Relaxed structures: TaPt

Films of TaPt with (101) faces were cut to different thicknesses. Each has the bulk's composition, and bare surfaces. Indices refer to the conventional cell of the ordered crystal (P4/mmm). On the cubic axes of the simpler crystal in which Ta and Pt aren't told apart, (101) is of the type {111}. The in-plane lattice was held at the bulk's, and all atoms relaxed.

The (101) surface of TaPt (P4/mmm), 4.6 Å film, relaxed in r2SCAN:
4
Lattice="4.968 0 0 0 2.8039 0 0 0 15.3028" pbc="T T F"
Pt 1.35 1.402 6.29
Ta 3.834 0 6.728
Ta 1.349 0 8.575
Pt 3.833 1.402 9.013

The (101) surface of TaPt (P4/mmm), 4.6 Å film, relaxed in PBEsol:
4
Lattice="4.9412 0 0 0 2.7903 0 0 0 15.3028" pbc="T T F"
Pt 1.339 1.395 6.292
Ta 3.81 0 6.732
Ta 1.346 0 8.571
Pt 3.816 1.395 9.011

The (101) surface of TaPt (P4/mmm), 4.6 Å film, relaxed in r2SCAN+SOC:
4
Lattice="4.9633 0 0 0 2.8025 0 0 0 15.3028" pbc="T T F"
Pt 1.348 1.401 6.289
Ta 3.83 0 6.728
Ta 1.348 0 8.574
Pt 3.83 1.401 9.014

The (101) surface of TaPt (P4/mmm), 9.2 Å film, relaxed in r2SCAN:
8
Lattice="4.968 0 0 0 2.8039 0 0 0 19.9085" pbc="T T F"
Ta 3.552 0 6.525
Pt 1.129 1.402 6.509
Ta 1.794 0 8.779
Pt 4.278 1.402 8.804
Ta 0.221 0 11.13
Pt 2.704 1.402 11.104
Ta 3.431 0 13.383
Pt 0.886 1.402 13.4

The (101) surface of TaPt (P4/mmm), 9.2 Å film, relaxed in PBEsol:
8
Lattice="4.9412 0 0 0 2.7903 0 0 0 19.9085" pbc="T T F"
Ta 3.52 0 6.541
Pt 1.107 1.395 6.532
Ta 1.785 0 8.785
Pt 4.255 1.395 8.81
Ta 0.219 0 11.124
Pt 2.69 1.395 11.098
Ta 3.425 0 13.368
Pt 0.896 1.395 13.377

The (101) surface of TaPt (P4/mmm), 9.2 Å film, relaxed in r2SCAN+SOC:
8
Lattice="4.9633 0 0 0 2.8025 0 0 0 19.9085" pbc="T T F"
Ta 3.553 0 6.525
Pt 1.129 1.401 6.512
Ta 1.792 0 8.779
Pt 4.274 1.401 8.805
Ta 0.221 0 11.129
Pt 2.702 1.401 11.103
Ta 3.423 0 13.384
Pt 0.884 1.401 13.397

The (101) surface of TaPt (P4/mmm), 13.8 Å film, relaxed in r2SCAN:
12
Lattice="4.968 0 0 0 2.8039 0 0 0 24.5141" pbc="T T F"
Ta 3.525 0 6.521
Pt 1.103 1.402 6.499
Ta 1.819 0 8.747
Pt 4.274 1.402 8.797
Ta 0.244 0 11.082
Pt 2.704 1.402 11.101
Ta 3.571 0 13.432
Pt 1.11 1.402 13.413
Pt 4.508 1.402 15.717
Ta 1.995 0 15.767
Ta 0.289 0 17.994
Pt 2.711 1.402 18.015

The (101) surface of TaPt (P4/mmm), 13.8 Å film, relaxed in PBEsol:
12
Lattice="4.9412 0 0 0 2.7903 0 0 0 24.5141" pbc="T T F"
Ta 3.503 0 6.545
Pt 1.092 1.395 6.533
Ta 1.81 0 8.767
Pt 4.254 1.395 8.815
Ta 0.242 0 11.091
Pt 2.69 1.395 11.106
Ta 3.552 0 13.423
Pt 1.104 1.395 13.408
Ta 1.983 0 15.747
Pt 4.481 1.395 15.699
Ta 0.291 0 17.969
Pt 2.702 1.395 17.981

The (101) surface of TaPt (P4/mmm), 13.8 Å film, relaxed in r2SCAN+SOC:
12
Lattice="4.9633 0 0 0 2.8025 0 0 0 24.5141" pbc="T T F"
Ta 3.531 0 6.522
Pt 1.107 1.401 6.507
Ta 1.82 0 8.751
Pt 4.274 1.401 8.799
Ta 0.243 0 11.084
Pt 2.703 1.401 11.102
Ta 3.568 0 13.43
Pt 1.108 1.401 13.412
Pt 4.5 1.401 15.715
Ta 1.991 0 15.763
Ta 0.28 0 17.992
Pt 2.704 1.401 18.007

The (101) surface of TaPt (P4/mmm), 18.4 Å film, relaxed in r2SCAN:
16
Lattice="4.968 0 0 0 2.8039 0 0 0 29.1197" pbc="T T F"
Ta 3.549 0 6.505
Pt 1.121 1.402 6.484
Ta 1.822 0 8.732
Pt 4.281 1.402 8.788
Ta 0.247 0 11.073
Pt 2.705 1.402 11.091
Ta 3.605 0 13.401
Pt 1.118 1.402 13.406
Ta 2.009 0 15.719
Pt 4.496 1.402 15.713
Ta 0.399 0 18.047
Pt 2.909 1.402 18.028
Pt 1.333 1.402 20.332
Ta 3.792 0 20.388
Ta 2.065 0 22.614
Pt 4.493 1.402 22.636

The (101) surface of TaPt (P4/mmm), 18.4 Å film, relaxed in PBEsol:
16
Lattice="4.9412 0 0 0 2.7903 0 0 0 29.1197" pbc="T T F"
Ta 3.53 0 6.54
Pt 1.114 1.395 6.528
Ta 1.818 0 8.763
Pt 4.264 1.395 8.817
Ta 0.248 0 11.091
Pt 2.695 1.395 11.108
Ta 3.586 0 13.406
Pt 1.114 1.395 13.412
Ta 1.997 0 15.714
Pt 4.469 1.395 15.708
Ta 0.394 0 18.029
Pt 2.888 1.395 18.011
Pt 1.319 1.395 20.303
Ta 3.766 0 20.357
Ta 2.053 0 22.579
Pt 4.469 1.395 22.591

The (101) surface of TaPt (P4/mmm), 18.4 Å film, relaxed in r2SCAN+SOC:
16
Lattice="4.9633 0 0 0 2.8025 0 0 0 29.1197" pbc="T T F"
Ta 3.556 0 6.507
Pt 1.127 1.401 6.491
Ta 1.822 0 8.737
Pt 4.281 1.401 8.791
Ta 0.249 0 11.076
Pt 2.705 1.401 11.094
Ta 3.603 0 13.401
Pt 1.118 1.401 13.408
Ta 2.005 0 15.719
Pt 4.49 1.401 15.712
Ta 0.396 0 18.044
Pt 2.903 1.401 18.026
Pt 1.327 1.401 20.329
Ta 3.786 0 20.383
Ta 2.053 0 22.612
Pt 4.482 1.401 22.629
